Relaxed point defects in CaLiSb (Pnma)

Each is one defect in a periodic cell, named by the atoms that it adds and removes. Nearby atoms may have rearranged, and its site needn't be the most stable one. Unless it was free, the lattice is the bulk crystal's, which may come from another functional.

One interstitial Sb atom (Ca16Li16Sb17, charge +1), loosely relaxed in r2SCAN+rVV10:
49
Lattice="-7.6234 0 8.2637 -7.6234 0 -8.2637 -7.6234 -9.2358 0" pbc="T T T"
Li -13.868 -8.159 -7.558
Ca -11.52 -5.848 -6.522
Ca -7.588 -1.17 -5.301
Sb -13.158 -8.067 -4.85
Sb -13.183 -3.473 -4.929
Li -10.25 -3.481 -4.717
Li -12.499 -1.153 -3.591
Li -12.695 -5.698 -3.516
Li -4.872 -1.154 -3.459
Sb -9.605 -5.793 -3.342
Sb -9.68 -1.162 -3.221
Ca -15.173 -8.07 -2.35
Ca -15.2 -3.33 -2.421
Ca -7.55 -3.496 -2.348
Ca -11.452 -7.878 -1.806
Ca -18.85 -7.937 -1.707
Ca -11.244 -3.613 -1.713
Li -2.632 -1.191 -0.904
Sb -12.847 -1.143 -0.95
Sb -5.882 -5.872 -0.777
Sb -13.504 -5.694 -0.763
Sb -5.73 -1.158 -0.8
Li -8.743 -5.833 -0.633
Li -16.385 -5.745 -0.629
Li -8.851 -1.166 -0.568
Sb -15.474 -1.166 0.041
Li -14.001 -8.061 0.623
Li -6.355 -3.49 0.621
Li -13.836 -3.368 0.703
Sb -16.929 -8.055 0.807
Sb -9.531 -8.03 0.815
Sb -17.215 -3.555 0.778
Sb -9.297 -3.512 0.792
Ca -11.507 -5.719 1.743
Ca -11.354 -1.16 1.803
Ca -3.911 -1.173 1.812
Ca -15.287 -5.757 2.422
Ca -7.652 -5.778 2.434
Ca -7.626 -1.163 2.404
Sb -13.183 -8.088 3.313
Sb -13.155 -3.491 3.41
Li -17.797 -8.057 3.489
Li -10.169 -3.512 3.482
Li -10.244 -8.1 3.556
Li -12.69 -5.86 4.734
Sb -9.702 -1.166 4.75
Sb -9.609 -5.769 4.907
Ca -15.175 -8.249 5.83
Ca -11.468 -3.69 6.435

One interstitial Sb atom (Ca16Li16Sb17, charge +3), loosely relaxed in r2SCAN+rVV10:
49
Lattice="-7.6234 0 8.2637 -7.6234 0 -8.2637 -7.6234 -9.2358 0" pbc="T T T"
Li -14.07 -8.082 -7.815
Ca -11.53 -5.866 -6.63
Ca -7.805 -1.335 -5.875
Sb -13.606 -8.087 -5.209
Sb -13.213 -3.546 -4.923
Li -10.334 -3.528 -4.825
Sb -11.252 -8.047 -3.725
Li -12.716 -1.159 -3.565
Li -12.964 -5.803 -3.45
Sb -9.56 -5.793 -3.47
Li -5.265 -1.121 -3.454
Sb -9.757 -1.207 -3.399
Ca -15.322 -8.094 -2.406
Ca -15.218 -3.503 -2.399
Ca -7.586 -3.41 -2.391
Ca -19.069 -8.085 -1.789
Ca -11.452 -3.464 -1.746
Sb -5.911 -5.769 -0.881
Sb -13.541 -1.168 -0.884
Ca -11.604 -8.088 -0.811
Sb -5.955 -1.189 -0.756
Li -16.571 -5.765 -0.699
Sb -13.579 -5.738 -0.747
Li -8.96 -1.184 -0.697
Li -8.827 -5.812 -0.625
Sb -17.089 -8.095 0.624
Li -14.34 -8.076 0.62
Li -6.385 -3.558 0.569
Li -14.016 -3.368 0.562
Sb -17.096 -3.465 0.703
Sb -9.458 -3.47 0.708
Sb -9.237 -8.089 0.951
Ca -11.527 -1.079 1.637
Ca -11.523 -5.695 1.782
Ca -3.895 -1.247 1.785
Ca -15.237 -5.57 2.2
Ca -7.607 -1.355 2.197
Ca -7.803 -5.607 2.388
Li -16.453 -8.085 3.18
Sb -13.344 -8.086 3.237
Sb -13.217 -3.398 3.328
Li -10.346 -3.429 3.425
Li -10.303 -8.086 3.505
Li -12.732 -5.762 4.701
Sb -9.633 -1.126 4.757
Sb -9.75 -5.722 4.873
Ca -15.133 -8.097 5.885
Ca -11.452 -3.474 6.518
Li -8.838 -1.132 7.632

One interstitial Sb atom (Ca16Li16Sb17, charge -1), loosely relaxed in r2SCAN+rVV10:
49
Lattice="-7.6234 0 8.2637 -7.6234 0 -8.2637 -7.6234 -9.2358 0" pbc="T T T"
Li -14.087 -8.131 -7.573
Ca -11.523 -5.802 -6.569
Ca -7.703 -1.174 -5.667
Sb -13.157 -3.51 -5.077
Sb -13.196 -8.021 -4.787
Li -10.305 -3.42 -4.721
Li -12.068 -1.195 -4.046
Li -12.605 -5.672 -3.47
Li -5.1 -1.163 -3.44
Sb -9.777 -5.644 -3.253
Sb -9.568 -1.154 -3.195
Ca -15.227 -3.578 -2.467
Ca -15.19 -8.058 -2.387
Ca -7.572 -3.497 -2.363
Sb -13.772 -0.928 -2.304
Ca -11.443 -8.068 -1.677
Ca -19.07 -8.269 -1.538
Ca -11.478 -3.249 -1.522
Sb -5.88 -5.837 -0.764
Sb -13.489 -5.745 -0.808
Sb -5.923 -1.166 -0.803
Li -16.42 -5.806 -0.53
Li -8.852 -5.714 -0.511
Li -8.759 -1.162 -0.448
Sb -13.283 -1.452 0.309
Li -14.116 -8.067 0.601
Li -6.487 -3.477 0.618
Sb -9.362 -8.085 0.808
Li -14.242 -3.726 0.834
Sb -17.027 -3.484 0.832
Sb -16.977 -8.072 0.924
Sb -9.341 -3.466 0.935
Ca -3.849 -1.157 1.444
Ca -11.512 -5.741 1.675
Ca -11.182 -1.123 2.16
Ca -7.667 -5.787 2.489
Ca -15.341 -5.82 2.557
Ca -7.597 -1.156 2.656
Sb -13.139 -8.038 3.172
Sb -13.193 -3.568 3.485
Li -10.272 -8.109 3.552
Li -17.937 -7.966 3.644
Li -10.267 -3.572 3.631
Li -12.547 -5.888 4.802
Sb -9.69 -5.842 5.019
Sb -9.826 -1.148 5.021
Ca -15.37 -7.774 5.768
Ca -11.417 -3.504 6.588
Li -8.548 -1.14 7.657

One interstitial Sb atom (Ca16Li16Sb17, charge +2, atomic moments summing to 0.5 μB), loosely relaxed in r2SCAN+rVV10:
49
Lattice="-7.6234 0 8.2637 -7.6234 0 -8.2637 -7.6234 -9.2358 0" pbc="T T T"
Li -14.171 -8.082 -7.759
Ca -11.539 -5.907 -6.654
Ca -7.843 -1.342 -5.874
Sb -13.843 -8.086 -5.1
Sb -13.216 -3.553 -4.935
Li -10.349 -3.539 -4.799
Sb -11.205 -8.06 -4.193
Li -12.895 -5.849 -3.46
Li -12.72 -1.175 -3.548
Li -5.246 -1.062 -3.462
Sb -9.788 -1.211 -3.382
Sb -9.583 -5.774 -3.331
Ca -15.203 -3.532 -2.404
Ca -7.58 -3.392 -2.405
Ca -15.359 -8.091 -2.345
Ca -19.08 -8.086 -1.775
Ca -11.447 -3.465 -1.732
Ca -11.478 -8.078 -1.201
Sb -5.924 -5.775 -0.861
Sb -13.551 -1.166 -0.852
Sb -13.543 -5.763 -0.755
Sb -5.914 -1.168 -0.759
Li -16.54 -5.749 -0.687
Li -8.933 -1.199 -0.692
Li -8.839 -5.791 -0.591
Sb -17.012 -8.09 0.572
Li -14.203 -8.075 0.635
Li -6.376 -3.541 0.569
Li -13.994 -3.392 0.576
Sb -17.109 -3.486 0.742
Sb -9.478 -3.449 0.738
Sb -9.361 -8.086 0.898
Ca -11.523 -1.038 1.626
Ca -11.536 -5.753 1.752
Ca -3.906 -1.187 1.758
Ca -7.609 -1.363 2.238
Ca -15.247 -5.562 2.266
Ca -7.851 -5.596 2.399
Li -16.393 -8.096 3.166
Sb -13.357 -8.082 3.295
Sb -13.211 -3.38 3.339
Li -10.248 -8.086 3.534
Li -10.342 -3.418 3.46
Li -12.716 -5.748 4.718
Sb -9.776 -5.721 4.902
Sb -9.59 -1.16 4.873
Ca -15.154 -8.094 5.912
Ca -11.448 -3.462 6.527
Li -8.849 -1.154 7.66

One interstitial Ca atom (Ca17Li16Sb16, charge +2), loosely relaxed in r2SCAN+rVV10:
49
Lattice="-7.6234 0 8.2637 -7.6234 0 -8.2637 -7.6234 -9.2358 0" pbc="T T T"
Li -14.082 -8.048 -7.662
Ca -11.548 -5.777 -6.603
Ca -7.683 -1.157 -5.935
Sb -13.236 -8.063 -4.979
Sb -13.252 -3.44 -4.982
Li -10.239 -3.428 -4.848
Li -11.954 -1.149 -3.896
Li -12.675 -5.773 -3.569
Li -5.118 -1.157 -3.573
Sb -9.787 -5.719 -3.419
Sb -9.518 -1.164 -3.413
Ca -15.224 -8.068 -2.502
Ca -7.599 -3.497 -2.504
Ca -15.387 -3.83 -2.295
Ca -19.067 -8.086 -1.76
Ca -11.461 -8.08 -1.779
Ca -11.448 -3.467 -1.764
Sb -5.959 -1.161 -0.875
Sb -13.524 -5.812 -0.827
Sb -5.904 -5.745 -0.821
Sb -13.511 -1.159 -0.759
Li -8.963 -1.17 -0.776
Li -16.604 -5.882 -0.631
Li -8.989 -5.685 -0.632
Li -14.124 -8.06 0.529
Li -6.504 -3.49 0.531
Li -14.083 -3.5 0.599
Sb -17.112 -8.09 0.723
Sb -9.428 -8.074 0.696
Sb -17.049 -3.488 0.697
Sb -9.49 -3.47 0.727
Ca -3.897 -1.165 1.442
Ca -11.55 -5.788 1.663
Ca -11.556 -1.162 1.705
Ca -7.819 -1.16 1.931
Ca -15.376 -5.773 2.368
Ca -7.756 -5.784 2.37
Sb -13.257 -8.112 3.281
Sb -13.237 -3.493 3.282
Li -10.237 -8.143 3.415
Li -17.898 -8.073 3.454
Li -10.277 -3.498 3.452
Li -12.681 -5.779 4.7
Sb -9.792 -5.846 4.845
Ca -6.864 -1.158 4.773
Sb -9.785 -1.165 4.868
Ca -15.387 -7.735 5.976
Ca -11.463 -3.477 6.486
Li -8.823 -1.17 7.559

One interstitial Ca atom (Ca17Li16Sb16, charge +1, atomic moments summing to 0.3 μB), loosely relaxed in r2SCAN+rVV10:
49
Lattice="-7.6234 0 8.2637 -7.6234 0 -8.2637 -7.6234 -9.2358 0" pbc="T T T"
Li -14.083 -8.032 -7.64
Ca -11.569 -5.764 -6.6
Ca -7.681 -1.148 -5.94
Sb -13.237 -8.058 -4.963
Sb -13.254 -3.457 -5.001
Li -10.237 -3.43 -4.85
Li -11.952 -1.191 -3.934
Li -12.675 -5.766 -3.558
Li -5.108 -1.164 -3.578
Sb -9.783 -5.72 -3.421
Sb -9.519 -1.159 -3.414
Ca -15.227 -8.061 -2.506
Ca -7.606 -3.504 -2.503
Ca -15.349 -3.811 -2.307
Ca -19.089 -8.106 -1.767
Ca -11.457 -8.081 -1.782
Ca -11.492 -3.428 -1.776
Sb -5.959 -1.166 -0.881
Sb -13.523 -5.818 -0.815
Sb -5.905 -5.753 -0.831
Li -8.966 -1.162 -0.766
Sb -13.522 -1.14 -0.698
Li -16.612 -5.87 -0.64
Li -8.992 -5.685 -0.64
Li -14.131 -8.076 0.53
Li -6.511 -3.5 0.514
Li -14.076 -3.501 0.608
Sb -17.113 -8.083 0.72
Sb -9.435 -8.068 0.695
Sb -17.047 -3.484 0.697
Sb -9.493 -3.467 0.715
Ca -3.901 -1.173 1.434
Ca -11.54 -5.785 1.661
Ca -11.553 -1.16 1.696
Ca -7.828 -1.172 1.973
Ca -15.383 -5.785 2.368
Ca -7.746 -5.761 2.368
Sb -13.245 -8.119 3.276
Sb -13.238 -3.501 3.286
Li -10.233 -8.14 3.414
Li -10.271 -3.49 3.45
Li -17.899 -8.072 3.45
Li -12.682 -5.792 4.694
Sb -9.788 -5.84 4.842
Ca -6.835 -1.161 4.804
Sb -9.78 -1.17 4.865
Ca -15.377 -7.748 5.963
Ca -11.458 -3.49 6.491
Li -8.818 -1.157 7.562

Sb in place of one Li atom (Ca16Li15Sb17, charge -2), loosely relaxed in r2SCAN+rVV10:
48
Lattice="-7.6234 0 8.2637 -7.6234 0 -8.2637 -7.6234 -9.2358 0" pbc="T T T"
Sb -13.453 -8.031 -7.094
Ca -11.517 -5.774 -6.659
Ca -7.661 -0.959 -5.862
Sb -13.225 -3.526 -5.055
Li -10.313 -3.464 -4.768
Sb -13.125 -8.116 -4.306
Li -12.573 -1.199 -3.637
Li -12.565 -5.654 -3.474
Li -4.904 -1.273 -3.44
Sb -9.664 -5.742 -3.343
Sb -9.7 -1.14 -3.336
Ca -15.178 -3.525 -2.55
Ca -7.549 -3.405 -2.584
Ca -15.316 -8.081 -2.271
Ca -11.402 -8.071 -1.68
Ca -11.354 -3.454 -1.68
Ca -19.092 -8.076 -1.565
Sb -5.902 -5.611 -1.117
Sb -13.504 -1.306 -1.096
Sb -13.524 -5.743 -0.783
Sb -5.9 -1.198 -0.809
Li -16.435 -5.728 -0.601
Li -8.79 -5.741 -0.64
Li -8.812 -1.215 -0.605
Li -6.528 -3.531 0.537
Li -14.136 -3.409 0.544
Li -13.999 -8.078 0.621
Sb -16.912 -8.082 0.813
Sb -9.576 -8.079 0.773
Sb -9.404 -3.48 0.823
Sb -17.017 -3.44 0.815
Ca -11.533 -5.759 1.64
Ca -3.918 -1.167 1.636
Ca -11.548 -1.133 1.603
Ca -7.677 -5.948 2.414
Ca -15.309 -5.753 2.423
Ca -7.689 -1.172 2.426
Sb -13.21 -3.4 3.197
Sb -13.242 -8.085 3.315
Li -10.369 -8.09 3.546
Li -10.299 -3.467 3.498
Li -17.859 -8.094 3.561
Li -12.581 -5.715 4.614
Sb -9.702 -5.787 4.925
Sb -9.648 -1.185 4.939
Ca -15.166 -8.078 5.89
Ca -11.355 -3.486 6.58
Li -8.787 -1.185 7.623

Sb in place of one Li atom (Ca16Li15Sb17, charge -4), loosely relaxed in r2SCAN+rVV10:
48
Lattice="-7.6234 0 8.2637 -7.6234 0 -8.2637 -7.6234 -9.2358 0" pbc="T T T"
Sb -13.582 -7.952 -7.523
Ca -11.607 -5.881 -6.643
Ca -7.596 -0.907 -5.905
Sb -13.221 -3.541 -5.02
Li -10.312 -3.492 -4.759
Sb -13.081 -8.125 -4.39
Li -12.56 -1.227 -3.607
Li -12.561 -5.712 -3.47
Li -4.951 -1.264 -3.41
Sb -9.684 -1.138 -3.358
Sb -9.651 -5.749 -3.303
Ca -7.548 -3.374 -2.597
Ca -15.165 -3.536 -2.543
Ca -15.218 -8.097 -2.311
Ca -11.432 -8.099 -1.683
Ca -11.341 -3.499 -1.667
Ca -19.161 -8.062 -1.568
Sb -5.844 -5.423 -1.241
Sb -13.474 -1.439 -1.104
Sb -13.528 -5.78 -0.794
Sb -5.917 -1.207 -0.72
Li -16.434 -5.752 -0.596
Li -8.742 -5.727 -0.61
Li -8.85 -1.198 -0.604
Li -14.158 -3.464 0.535
Li -13.979 -8.068 0.647
Li -6.53 -3.549 0.554
Sb -16.927 -8.079 0.821
Sb -9.665 -8.083 0.795
Sb -17.019 -3.463 0.84
Sb -9.417 -3.473 0.843
Ca -11.558 -5.747 1.632
Ca -11.659 -1.01 1.62
Ca -3.928 -1.171 1.68
Ca -7.682 -1.163 2.415
Ca -7.643 -6.015 2.457
Ca -15.322 -5.771 2.466
Sb -13.222 -3.397 3.15
Sb -13.239 -8.086 3.355
Li -10.323 -3.441 3.497
Li -17.823 -8.089 3.592
Li -10.365 -8.076 3.569
Li -12.538 -5.65 4.582
Sb -9.685 -5.783 4.941
Sb -9.637 -1.181 4.955
Ca -15.059 -8.07 6.042
Ca -11.304 -3.428 6.604
Li -8.783 -1.197 7.639

Sb in place of one Li atom (Ca16Li15Sb17, charge -1, atomic moments summing to 0.4 μB), loosely relaxed in r2SCAN+rVV10:
48
Lattice="-7.6234 0 8.2637 -7.6234 0 -8.2637 -7.6234 -9.2358 0" pbc="T T T"
Sb -13.441 -8.014 -7.314
Ca -11.46 -5.792 -6.586
Ca -7.691 -0.964 -5.886
Sb -13.227 -3.52 -5.016
Li -10.301 -3.451 -4.762
Sb -13.096 -8.109 -4.475
Li -12.577 -1.177 -3.606
Li -12.582 -5.672 -3.481
Li -4.917 -1.255 -3.465
Sb -9.672 -5.745 -3.345
Sb -9.696 -1.135 -3.339
Ca -7.568 -3.401 -2.562
Ca -15.195 -3.522 -2.527
Ca -15.262 -8.082 -2.32
Ca -11.416 -8.073 -1.698
Ca -11.358 -3.457 -1.688
Ca -19.033 -8.079 -1.603
Sb -5.919 -5.628 -1.022
Sb -13.515 -1.282 -1.022
Sb -13.519 -5.746 -0.788
Sb -5.89 -1.201 -0.833
Li -16.421 -5.742 -0.599
Li -8.841 -5.741 -0.639
Li -8.802 -1.202 -0.607
Li -13.997 -8.089 0.624
Li -6.532 -3.502 0.577
Li -14.137 -3.432 0.579
Sb -16.905 -8.087 0.813
Sb -9.609 -8.08 0.766
Sb -9.41 -3.47 0.819
Sb -17.019 -3.449 0.814
Ca -3.925 -1.172 1.647
Ca -11.502 -1.121 1.643
Ca -11.537 -5.758 1.652
Ca -7.705 -5.945 2.395
Ca -15.304 -5.759 2.433
Ca -7.69 -1.169 2.443
Sb -13.209 -3.409 3.232
Sb -13.242 -8.084 3.339
Li -10.365 -8.088 3.536
Li -10.298 -3.472 3.503
Li -17.82 -8.099 3.558
Li -12.577 -5.74 4.645
Sb -9.699 -5.79 4.932
Sb -9.659 -1.183 4.94
Ca -15.197 -8.084 5.884
Ca -11.353 -3.478 6.581
Li -8.833 -1.184 7.626

Sb in place of one Ca atom (Ca15Li16Sb17, charge -1), loosely relaxed in r2SCAN+rVV10:
48
Lattice="-7.6234 0 8.2637 -7.6234 0 -8.2637 -7.6234 -9.2358 0" pbc="T T T"
Li -14.055 -8.078 -7.646
Ca -11.465 -5.773 -6.587
Ca -7.701 -1.038 -5.732
Sb -12.971 -8.073 -4.972
Sb -13.207 -3.493 -4.894
Li -10.25 -3.538 -4.77
Li -12.604 -5.766 -3.471
Li -12.702 -1.145 -3.503
Li -4.985 -1.141 -3.472
Sb -9.637 -5.757 -3.278
Sb -9.83 -1.253 -3.337
Sb -15.65 -8.102 -3.203
Ca -15.175 -3.466 -2.366
Ca -7.553 -3.466 -2.376
Ca -11.435 -8.079 -1.682
Ca -18.977 -8.09 -1.635
Ca -11.365 -3.481 -1.613
Li -16.241 -6.061 -0.781
Sb -5.854 -5.791 -0.797
Sb -13.477 -1.141 -0.776
Li -8.622 -0.885 -0.758
Sb -13.421 -5.678 -0.727
Sb -5.797 -1.235 -0.75
Li -8.767 -5.782 -0.564
Li -14.262 -8.077 0.272
Li -6.451 -3.516 0.671
Li -14.061 -3.399 0.681
Sb -9.385 -8.083 0.81
Sb -16.97 -3.484 0.816
Sb -9.329 -3.436 0.809
Sb -17.041 -8.077 0.914
Ca -11.498 -5.743 1.711
Ca -11.464 -1.154 1.698
Ca -3.884 -1.195 1.705
Ca -15.287 -5.785 2.394
Ca -7.661 -1.136 2.401
Ca -7.691 -5.895 2.534
Sb -13.208 -8.081 3.312
Sb -13.188 -3.439 3.383
Li -10.314 -8.102 3.461
Li -10.224 -3.408 3.49
Li -17.794 -8.079 3.574
Li -12.689 -5.787 4.764
Sb -9.803 -5.703 4.939
Sb -9.632 -1.168 4.972
Ca -15.172 -8.087 5.829
Ca -11.374 -3.443 6.636
Li -8.782 -1.163 7.7

Sb in place of one Ca atom (Ca15Li16Sb17, charge -3), loosely relaxed in r2SCAN+rVV10:
48
Lattice="-7.6234 0 8.2637 -7.6234 0 -8.2637 -7.6234 -9.2358 0" pbc="T T T"
Li -14.085 -8.03 -7.678
Ca -11.457 -5.68 -6.689
Ca -7.712 -1.103 -5.816
Sb -12.834 -7.984 -5.136
Sb -13.282 -3.541 -4.842
Li -10.289 -3.537 -4.723
Li -17.573 -8.078 -4.635
Li -12.58 -5.796 -3.465
Li -12.836 -1.172 -3.461
Li -5.22 -1.071 -3.482
Sb -15.113 -8.693 -3.418
Sb -9.618 -5.735 -3.261
Sb -10.024 -1.269 -3.304
Ca -7.592 -3.281 -2.42
Ca -15.289 -3.547 -2.283
Ca -11.456 -8.094 -1.656
Ca -19.015 -8.048 -1.739
Ca -11.401 -3.48 -1.617
Li -15.819 -6.801 -1.486
Sb -5.887 -5.747 -0.835
Sb -13.536 -1.127 -0.769
Li -8.584 -0.808 -0.808
Sb -13.392 -5.702 -0.657
Li -8.737 -5.723 -0.524
Sb -5.745 -1.289 -0.529
Li -14.112 -8.096 0.509
Li -6.511 -3.58 0.737
Li -14.051 -3.388 0.67
Sb -17.026 -8.025 0.82
Sb -9.391 -8.047 0.829
Sb -16.999 -3.42 0.821
Sb -9.372 -3.414 0.825
Ca -11.453 -1.132 1.647
Ca -11.451 -5.755 1.832
Ca -3.848 -1.156 1.881
Ca -15.323 -5.73 2.3
Ca -7.681 -1.152 2.392
Ca -7.686 -5.998 2.748
Sb -13.246 -3.384 3.342
Sb -13.274 -8.05 3.357
Li -17.733 -8.026 3.532
Li -10.302 -3.356 3.53
Li -12.745 -5.69 4.758
Sb -9.916 -5.612 4.912
Sb -9.659 -1.115 4.98
Ca -15.214 -8.047 5.844
Ca -11.407 -3.4 6.618
Li -8.825 -1.125 7.698

Sb in place of one Ca atom (Ca15Li16Sb17, charge -5), relaxed in r2SCAN+rVV10:
48
Lattice="-7.6234 0 8.2637 -7.6234 0 -8.2637 -7.6234 -9.2358 0" pbc="T T T"
Li -14.27 -8.078 -7.935
Ca -11.418 -5.716 -6.853
Sb -12.826 -8.095 -5.855
Ca -7.655 -0.95 -5.562
Sb -13.284 -3.61 -4.799
Li -10.354 -3.59 -4.711
Li -17.165 -8.089 -4.254
Li -12.642 -6.073 -3.689
Li -5.041 -0.881 -3.677
Li -12.78 -1.227 -3.489
Sb -9.734 -5.832 -3.258
Sb -9.957 -1.327 -3.288
Sb -14.5 -8.123 -3.156
Ca -15.294 -3.574 -2.285
Ca -7.657 -3.347 -2.303
Ca -11.47 -3.558 -1.67
Ca -19.065 -8.094 -1.619
Ca -11.609 -8.085 -1.507
Li -15.877 -6.641 -1.305
Li -8.261 -0.333 -1.263
Sb -5.983 -5.733 -0.905
Sb -13.589 -1.194 -0.895
Li -8.804 -5.817 -0.493
Sb -13.419 -5.607 -0.454
Sb -5.787 -1.35 -0.408
Li -14.123 -8.087 0.503
Sb -16.918 -8.079 0.836
Li -6.529 -3.654 0.794
Li -14.13 -3.298 0.762
Sb -9.44 -8.088 0.933
Sb -9.394 -3.544 0.87
Sb -17.019 -3.383 0.862
Ca -11.426 -1.231 1.439
Ca -11.463 -5.802 1.935
Ca -3.839 -1.133 1.958
Ca -15.335 -5.752 2.318
Ca -7.707 -1.181 2.322
Ca -7.639 -6.013 2.745
Sb -13.303 -8.082 3.391
Sb -13.299 -3.344 3.42
Li -17.902 -8.084 3.466
Li -10.359 -3.367 3.555
Li -12.775 -5.697 4.777
Sb -9.958 -5.612 4.986
Sb -9.739 -1.11 4.998
Ca -15.275 -8.088 5.737
Ca -11.473 -3.363 6.622
Li -8.812 -1.118 7.751

Sb in place of one Ca atom (Ca15Li16Sb17, charge -2, atomic moments summing to 0.4 μB), loosely relaxed in r2SCAN+rVV10:
48
Lattice="-7.6234 0 8.2637 -7.6234 0 -8.2637 -7.6234 -9.2358 0" pbc="T T T"
Li -14.1 -8.032 -7.664
Ca -11.459 -5.691 -6.674
Ca -7.699 -1.113 -5.781
Sb -12.94 -7.978 -5.091
Sb -13.252 -3.489 -4.873
Li -10.281 -3.535 -4.742
Li -12.591 -5.766 -3.482
Li -12.84 -1.143 -3.46
Li -5.064 -1.107 -3.527
Sb -9.625 -5.733 -3.273
Sb -10.027 -1.26 -3.317
Sb -15.103 -8.92 -3.157
Ca -7.567 -3.301 -2.456
Ca -15.266 -3.541 -2.291
Ca -18.999 -8.041 -1.711
Ca -11.411 -8.047 -1.649
Ca -11.41 -3.481 -1.618
Li -15.845 -6.799 -1.43
Sb -5.887 -5.744 -0.83
Sb -13.528 -1.117 -0.765
Sb -13.396 -5.706 -0.69
Li -8.701 -0.944 -0.669
Li -8.75 -5.72 -0.552
Sb -5.751 -1.231 -0.629
Li -14.118 -8.087 0.508
Li -6.499 -3.517 0.681
Li -14.053 -3.39 0.659
Sb -17.001 -3.414 0.819
Sb -9.364 -3.402 0.822
Sb -17.034 -8.039 0.853
Sb -9.379 -8.044 0.854
Ca -11.473 -1.115 1.656
Ca -11.462 -5.746 1.798
Ca -3.854 -1.146 1.833
Ca -15.323 -5.733 2.299
Ca -7.694 -1.132 2.436
Ca -7.691 -5.856 2.625
Sb -13.25 -8.051 3.339
Sb -13.226 -3.4 3.321
Li -17.788 -8.023 3.54
Li -10.296 -3.362 3.524
Li -10.073 -8.071 3.609
Li -12.711 -5.709 4.747
Sb -9.847 -5.645 4.881
Sb -9.668 -1.115 4.985
Ca -15.197 -8.04 5.833
Ca -11.379 -3.44 6.614
Li -8.807 -1.12 7.705

Sb in place of one Ca atom (Ca15Li16Sb17, charge -4, atomic moments summing to 0.4 μB), loosely relaxed in r2SCAN+rVV10:
48
Lattice="-7.6234 0 8.2637 -7.6234 0 -8.2637 -7.6234 -9.2358 0" pbc="T T T"
Li -14.241 -8.087 -7.873
Ca -11.45 -5.7 -6.796
Sb -12.832 -8.085 -5.682
Ca -7.672 -1.001 -5.599
Sb -13.285 -3.591 -4.82
Li -10.347 -3.579 -4.704
Li -17.205 -8.089 -4.356
Li -12.674 -5.986 -3.58
Li -5.062 -0.971 -3.568
Li -12.786 -1.225 -3.49
Sb -14.513 -8.149 -3.279
Sb -9.726 -5.821 -3.259
Sb -9.955 -1.316 -3.303
Ca -15.284 -3.558 -2.292
Ca -7.653 -3.365 -2.305
Ca -19.057 -8.087 -1.7
Ca -11.462 -3.539 -1.653
Ca -11.581 -8.087 -1.533
Li -15.879 -6.618 -1.325
Li -8.291 -0.373 -1.25
Sb -5.958 -5.751 -0.875
Sb -13.577 -1.179 -0.873
Li -8.804 -5.816 -0.505
Sb -13.409 -5.624 -0.484
Sb -5.787 -1.327 -0.449
Li -14.107 -8.082 0.557
Li -14.117 -3.318 0.746
Sb -16.974 -8.071 0.804
Li -6.516 -3.627 0.771
Sb -9.425 -8.09 0.92
Sb -9.389 -3.538 0.859
Sb -17.014 -3.389 0.858
Ca -11.443 -1.238 1.484
Ca -11.466 -5.801 1.927
Ca -3.85 -1.136 1.942
Ca -15.337 -5.747 2.317
Ca -7.712 -1.184 2.323
Ca -7.65 -5.967 2.699
Sb -13.317 -8.082 3.382
Sb -13.295 -3.356 3.417
Li -17.857 -8.085 3.48
Li -10.346 -3.37 3.552
Li -12.779 -5.699 4.777
Sb -9.948 -5.619 4.958
Sb -9.73 -1.117 4.996
Ca -15.265 -8.087 5.765
Ca -11.459 -3.386 6.621
Li -8.809 -1.123 7.745

Li in place of one Sb atom (Ca16Li17Sb15, charge +4), relaxed in r2SCAN+rVV10:
48
Lattice="-7.6234 0 8.2637 -7.6234 0 -8.2637 -7.6234 -9.2358 0" pbc="T T T"
Li -14.113 -8.076 -7.694
Ca -11.473 -5.576 -6.675
Ca -7.866 -1.305 -5.873
Sb -13.25 -3.539 -4.932
Li -10.319 -3.472 -4.73
Li -12.714 -1.139 -3.507
Sb -9.813 -5.913 -3.431
Li -12.644 -5.7 -3.426
Li -5.002 -1.231 -3.411
Sb -9.755 -1.156 -3.332
Ca -15.278 -3.477 -2.429
Ca -7.649 -3.459 -2.432
Ca -15.424 -8.095 -2.25
Ca -19.102 -8.081 -1.674
Ca -11.443 -3.452 -1.708
Ca -11.348 -8.079 -1.452
Sb -13.58 -5.814 -0.821
Sb -5.936 -5.769 -0.773
Sb -13.563 -1.162 -0.77
Sb -5.956 -1.112 -0.816
Li -16.541 -5.758 -0.61
Li -8.885 -5.798 -0.646
Li -8.923 -1.189 -0.612
Li -6.463 -3.473 0.548
Li -14.093 -3.447 0.556
Li -14.167 -8.077 0.686
Sb -9.45 -3.515 0.737
Sb -17.065 -3.417 0.735
Sb -17.204 -8.088 0.871
Sb -9.317 -8.084 0.92
Ca -11.479 -1.356 1.59
Ca -11.574 -5.791 1.711
Ca -3.943 -1.146 1.717
Ca -15.325 -5.57 2.342
Ca -7.704 -1.36 2.334
Ca -7.867 -5.623 2.388
Sb -13.379 -8.078 3.347
Sb -13.252 -3.386 3.341
Li -16.18 -8.086 3.388
Li -18.529 -8.094 3.53
Li -10.326 -3.48 3.532
Li -10.333 -8.089 3.559
Li -12.703 -5.769 4.757
Sb -9.81 -1.029 4.827
Sb -9.752 -5.784 4.934
Ca -15.201 -8.084 6.014
Ca -11.442 -3.478 6.554
Li -8.889 -1.141 7.615
